Relaxed structures from a DFT study of Ti(CH3C(CH2)CH3)(N(CH3)2)2Cl adsorbed on Al-terminated γ-TiAl(110)

They can include metastable forms and reference structures, such as a clean host or a free molecule. Learned potentials proposed many of the starting structures, and made any amorphous part.

A slab (Al64C8ClH20N2Ti49), relaxed in rev-vdW-DF2 with the first 64 atoms held:
144
Lattice="13.8647 0 0 -4.3372 13.1689 0 0 0 25" pbc="T T F"
Al 5.795 0.823 6
Al 12.727 0.823 6
Al 3.519 2.469 6
Al 10.452 2.469 6
Al 1.244 4.115 6
Al 8.177 4.115 6
Al -1.031 5.761 6
Al 5.901 5.761 6
Al 3.626 7.407 6
Al 10.559 7.407 6
Al 1.351 9.054 6
Al 8.283 9.054 6
Al -0.924 10.7 6
Al 6.008 10.7 6
Al -3.2 12.346 6
Al 3.733 12.346 6
Ti 3.466 0 7.404
Ti 10.399 0 7.404
Ti 1.191 1.646 7.404
Ti 8.123 1.646 7.404
Ti -1.084 3.292 7.404
Ti 5.848 3.292 7.404
Ti 3.573 4.938 7.404
Ti 10.505 4.938 7.404
Ti 1.298 6.584 7.404
Ti 8.23 6.584 7.404
Ti -0.978 8.23 7.404
Ti 5.955 8.23 7.404
Ti -3.253 9.877 7.404
Ti 3.679 9.877 7.404
Ti 1.404 11.523 7.404
Ti 8.337 11.523 7.404
Al 5.795 0.823 8.808
Al 12.727 0.823 8.808
Al 3.519 2.469 8.808
Al 10.452 2.469 8.808
Al 1.244 4.115 8.808
Al 8.177 4.115 8.808
Al -1.031 5.761 8.808
Al 5.901 5.761 8.808
Al 3.626 7.407 8.808
Al 10.559 7.407 8.808
Al 1.351 9.054 8.808
Al 8.283 9.054 8.808
Al -0.924 10.7 8.808
Al 6.008 10.7 8.808
Al -3.2 12.346 8.808
Al 3.733 12.346 8.808
Ti 3.466 0 10.212
Ti 10.399 0 10.212
Ti 1.191 1.646 10.212
Ti 8.123 1.646 10.212
Ti -1.084 3.292 10.212
Ti 5.848 3.292 10.212
Ti 3.573 4.938 10.212
Ti 10.505 4.938 10.212
Ti 1.298 6.584 10.212
Ti 8.23 6.584 10.212
Ti -0.978 8.23 10.212
Ti 5.955 8.23 10.212
Ti -3.253 9.877 10.212
Ti 3.679 9.877 10.212
Ti 1.404 11.523 10.212
Ti 8.337 11.523 10.212
Al 5.792 0.822 11.624
Al 12.723 0.82 11.616
Al 3.509 2.468 11.632
Al 10.446 2.468 11.619
Al 1.241 4.106 11.633
Al 8.164 4.107 11.621
Al -1.037 5.77 11.648
Al 5.895 5.761 11.631
Al 3.634 7.404 11.632
Al 10.567 7.428 11.628
Al 1.364 9.049 11.608
Al 8.307 9.051 11.642
Al -0.921 10.711 11.623
Al 6.016 10.699 11.614
Al -3.203 12.339 11.626
Al 3.734 12.347 11.623
Ti 3.462 0.013 13.036
Ti 10.398 0.004 13.029
Ti 8.112 1.64 13.046
Ti 5.827 3.284 13.05
Ti 12.775 3.284 13.032
Ti 10.469 4.939 13.009
Ti 1.286 6.563 13.046
Ti 8.21 6.555 13.05
Ti -0.944 8.299 13.02
Ti 3.705 9.879 13.024
Ti 1.407 11.518 13.029
Ti 8.341 11.499 13.029
Ti 1.172 1.594 13.068
Ti 3.568 4.938 13.055
Ti 6 8.244 13.061
Ti -3.2 9.916 13.145
Al 12.701 0.828 14.335
Al 10.448 2.487 14.347
Al 3.642 7.411 14.35
Al 1.394 9.027 14.307
Al 6.01 10.716 14.333
Al 5.777 0.801 14.368
Al 3.502 2.458 14.37
Al 1.238 4.088 14.351
Al 8.161 4.103 14.357
Al 5.9 5.768 14.375
Al 10.53 7.403 14.396
Al 3.728 12.339 14.351
Al -1.069 5.692 14.546
Al -0.819 10.755 14.534
Al -3.239 12.342 14.485
Al 8.294 9.03 14.551
Ti -3.087 9.71 15.912
H -1.483 8.353 16.065
C -2.327 7.668 16.323
H 10.266 5.174 16.462
C -1.69 6.271 16.464
H 9.01 6.951 16.548
N 8.654 9.058 16.48
N -0.984 10.664 16.476
H -1.373 12.776 16.513
H 0.133 8.853 16.727
H 7.688 10.949 16.74
Cl -3.803 11.89 16.791
H 0.393 6.868 16.913
H 11.63 4.275 17.148
C 11.18 5.278 17.066
C 8.514 7.737 17.13
C -0.857 12.004 17.094
H 0.212 12.288 17.133
H 7.447 7.461 17.21
C -0.055 9.806 17.236
C 7.772 9.976 17.236
H 11.113 8.003 17.317
H 6.761 9.534 17.319
C -0.44 6.302 17.358
H 0.923 10.308 17.357
H -0.075 5.275 17.528
H 10.882 5.594 18.087
H -1.258 12.011 18.122
H 8.94 7.748 18.151
H -0.447 9.581 18.246
H -0.669 6.743 18.349
H 8.154 10.146 18.259

A slab (Al64C8ClH20N2Ti49), relaxed in rev-vdW-DF2 with the first 64 atoms held:
144
Lattice="13.8647 0 0 -4.3372 13.1689 0 0 0 25" pbc="T T F"
Al 5.795 0.823 6
Al 12.727 0.823 6
Al 3.519 2.469 6
Al 10.452 2.469 6
Al 1.244 4.115 6
Al 8.177 4.115 6
Al -1.031 5.761 6
Al 5.901 5.761 6
Al 3.626 7.407 6
Al 10.559 7.407 6
Al 1.351 9.054 6
Al 8.283 9.054 6
Al -0.924 10.7 6
Al 6.008 10.7 6
Al -3.2 12.346 6
Al 3.733 12.346 6
Ti 3.466 0 7.404
Ti 10.399 0 7.404
Ti 1.191 1.646 7.404
Ti 8.123 1.646 7.404
Ti -1.084 3.292 7.404
Ti 5.848 3.292 7.404
Ti 3.573 4.938 7.404
Ti 10.505 4.938 7.404
Ti 1.298 6.584 7.404
Ti 8.23 6.584 7.404
Ti -0.978 8.23 7.404
Ti 5.955 8.23 7.404
Ti -3.253 9.877 7.404
Ti 3.679 9.877 7.404
Ti 1.404 11.523 7.404
Ti 8.337 11.523 7.404
Al 5.795 0.823 8.808
Al 12.727 0.823 8.808
Al 3.519 2.469 8.808
Al 10.452 2.469 8.808
Al 1.244 4.115 8.808
Al 8.177 4.115 8.808
Al -1.031 5.761 8.808
Al 5.901 5.761 8.808
Al 3.626 7.407 8.808
Al 10.559 7.407 8.808
Al 1.351 9.054 8.808
Al 8.283 9.054 8.808
Al -0.924 10.7 8.808
Al 6.008 10.7 8.808
Al -3.2 12.346 8.808
Al 3.733 12.346 8.808
Ti 3.466 0 10.212
Ti 10.399 0 10.212
Ti 1.191 1.646 10.212
Ti 8.123 1.646 10.212
Ti -1.084 3.292 10.212
Ti 5.848 3.292 10.212
Ti 3.573 4.938 10.212
Ti 10.505 4.938 10.212
Ti 1.298 6.584 10.212
Ti 8.23 6.584 10.212
Ti -0.978 8.23 10.212
Ti 5.955 8.23 10.212
Ti -3.253 9.877 10.212
Ti 3.679 9.877 10.212
Ti 1.404 11.523 10.212
Ti 8.337 11.523 10.212
Al 5.796 0.819 11.628
Al 12.726 0.819 11.621
Al 3.52 2.469 11.625
Al 10.447 2.47 11.619
Al 1.246 4.111 11.625
Al 8.168 4.112 11.624
Al -1.034 5.771 11.644
Al 5.901 5.765 11.634
Al 3.637 7.405 11.633
Al 10.563 7.428 11.63
Al 1.357 9.048 11.616
Al 8.306 9.054 11.643
Al -0.929 10.703 11.627
Al 6.006 10.7 11.614
Al -3.209 12.333 11.62
Al 3.728 12.346 11.629
Ti 3.469 0.008 13.025
Ti 10.398 0.011 13.034
Ti 1.192 1.628 13.035
Ti -1.08 3.282 13.023
Ti 3.576 4.935 13.05
Ti 10.48 4.947 13.01
Ti 1.293 6.567 13.041
Ti -0.953 8.291 13.032
Ti 3.689 9.872 13.03
Ti 1.388 11.505 13.048
Ti 8.323 11.507 13.022
Ti 8.12 1.65 13.054
Ti 5.839 3.285 13.052
Ti 8.225 6.57 13.055
Ti 6.003 8.251 13.071
Ti -3.221 9.886 13.143
Al 12.726 0.824 14.35
Al 10.464 2.491 14.35
Al 1.249 4.091 14.343
Al 1.368 9.025 14.329
Al 5.989 10.72 14.325
Al -3.234 12.341 14.336
Al 5.778 0.798 14.372
Al 3.513 2.459 14.363
Al 8.171 4.112 14.36
Al 5.908 5.771 14.375
Al 3.641 7.407 14.351
Al 10.55 7.386 14.42
Al 3.721 12.34 14.354
Al -1.043 5.685 14.533
Al 8.326 9.057 14.553
Al -0.906 10.739 14.559
Ti -3.047 9.507 16.196
H -1.472 8.269 16.327
C -2.32 7.53 16.425
H 10.321 5.063 16.483
C -1.639 6.156 16.468
N 8.616 9.252 16.462
N -1.172 10.758 16.48
H 8.214 11.34 16.544
H -2.291 12.583 16.618
H 8.66 7.141 16.768
H 0.385 6.9 16.933
H 0.231 9.188 16.85
H -0.539 12.753 16.885
H 6.831 10.292 16.983
H 11.71 4.12 17.063
C 11.259 5.126 17.056
C 7.932 10.412 17.064
C -1.409 12.093 17.066
C 8.257 8.048 17.245
H 7.157 7.941 17.288
C -0.109 10.136 17.296
C -0.383 6.231 17.354
H 11.052 7.715 17.414
H 0.766 10.809 17.357
H 0.072 5.231 17.456
H 11.004 5.388 18.102
H 8.193 10.509 18.128
H -1.597 12.01 18.146
H 8.646 8.126 18.274
H -0.474 9.931 18.317
H -0.635 6.591 18.37
Cl -3.213 10.015 18.532

A slab (Al64C8ClH20N2Ti49, net moment 0.2 μB), relaxed in rev-vdW-DF2 with the first 64 atoms held:
144
Lattice="13.8647 0 0 -4.3372 13.1689 0 0 0 25" pbc="T T F"
Al 5.795 0.823 6
Al 12.727 0.823 6
Al 3.519 2.469 6
Al 10.452 2.469 6
Al 1.244 4.115 6
Al 8.177 4.115 6
Al -1.031 5.761 6
Al 5.901 5.761 6
Al 3.626 7.407 6
Al 10.559 7.407 6
Al 1.351 9.054 6
Al 8.283 9.054 6
Al -0.924 10.7 6
Al 6.008 10.7 6
Al -3.2 12.346 6
Al 3.733 12.346 6
Ti 3.466 0 7.404
Ti 10.399 0 7.404
Ti 1.191 1.646 7.404
Ti 8.123 1.646 7.404
Ti -1.084 3.292 7.404
Ti 5.848 3.292 7.404
Ti 3.573 4.938 7.404
Ti 10.505 4.938 7.404
Ti 1.298 6.584 7.404
Ti 8.23 6.584 7.404
Ti -0.978 8.23 7.404
Ti 5.955 8.23 7.404
Ti -3.253 9.877 7.404
Ti 3.679 9.877 7.404
Ti 1.404 11.523 7.404
Ti 8.337 11.523 7.404
Al 5.795 0.823 8.808
Al 12.727 0.823 8.808
Al 3.519 2.469 8.808
Al 10.452 2.469 8.808
Al 1.244 4.115 8.808
Al 8.177 4.115 8.808
Al -1.031 5.761 8.808
Al 5.901 5.761 8.808
Al 3.626 7.407 8.808
Al 10.559 7.407 8.808
Al 1.351 9.054 8.808
Al 8.283 9.054 8.808
Al -0.924 10.7 8.808
Al 6.008 10.7 8.808
Al -3.2 12.346 8.808
Al 3.733 12.346 8.808
Ti 3.466 0 10.212
Ti 10.399 0 10.212
Ti 1.191 1.646 10.212
Ti 8.123 1.646 10.212
Ti -1.084 3.292 10.212
Ti 5.848 3.292 10.212
Ti 3.573 4.938 10.212
Ti 10.505 4.938 10.212
Ti 1.298 6.584 10.212
Ti 8.23 6.584 10.212
Ti -0.978 8.23 10.212
Ti 5.955 8.23 10.212
Ti -3.253 9.877 10.212
Ti 3.679 9.877 10.212
Ti 1.404 11.523 10.212
Ti 8.337 11.523 10.212
Al 5.781 0.826 11.628
Al 12.722 0.821 11.62
Al 3.507 2.464 11.628
Al 10.451 2.473 11.614
Al 8.178 4.12 11.622
Al -1.022 5.753 11.623
Al 5.91 5.772 11.625
Al 3.625 7.417 11.631
Al 10.562 7.407 11.629
Al 1.356 9.053 11.633
Al 8.289 9.053 11.628
Al -0.921 10.7 11.627
Al 6.008 10.7 11.626
Al -3.204 12.34 11.632
Al 3.729 12.347 11.618
Al 1.254 4.104 11.654
Ti 10.397 0.003 13.032
Ti 8.103 1.647 13.023
Ti 5.836 3.311 13.037
Ti 10.516 4.933 13.041
Ti 3.606 4.991 13.043
Ti 8.241 6.591 13.047
Ti -0.971 8.219 13.029
Ti 5.961 8.243 13.049
Ti 8.333 11.507 13.039
Ti 1.131 1.591 13.131
Ti -1.054 3.291 13.068
Ti 1.307 6.554 13.073
Ti -3.244 9.884 13.061
Ti 3.685 9.891 13.052
Ti 1.41 11.545 13.052
Ti -0.893 13.167 13.056
Al 3.527 2.487 14.3
Al 10.417 2.473 14.311
Al 8.171 4.117 14.34
Al -1.032 5.768 14.337
Al -0.899 10.666 14.334
Al 3.739 12.357 14.335
Al 12.618 0.771 14.429
Al 5.8 0.853 14.4
Al 5.918 5.777 14.367
Al 3.628 7.418 14.38
Al 10.568 7.409 14.356
Al 1.357 9.05 14.356
Al 8.296 9.062 14.373
Al 6.016 10.716 14.367
Al -3.187 12.281 14.531
Al 1.308 4.148 14.581
Ti 1.044 1.599 15.81
N 1.269 3.654 16.518
N -3.055 12.78 16.455
H 3.045 0.799 16.583
H 3.389 3.498 16.725
Cl 12.695 1.45 16.789
H -0.783 4.176 16.753
H 9.004 11.755 16.84
H -1.012 12.274 16.896
H 9.045 0.572 16.984
H 8.229 3.045 17.081
C -1.764 13.071 17.067
C 2.514 3.878 17.277
C 0.173 4.285 17.283
C -3.895 11.947 17.327
H 1.312 12.977 17.336
C 5.887 0.871 17.421
H 5.058 1.582 17.384
H 0.379 5.362 17.427
H 2.683 4.958 17.451
H -3.404 10.974 17.514
C 7.141 1.294 17.669
H 6.589 3.389 17.701
H 3.648 12.466 17.661
C 8.297 0.346 17.767
C 7.47 2.745 17.827
H 2.478 0.093 18.15
H 2.474 3.379 18.265
H 0.064 3.819 18.279
H -4.083 12.444 18.294
H 8.817 0.462 18.733
H 7.917 2.94 18.817
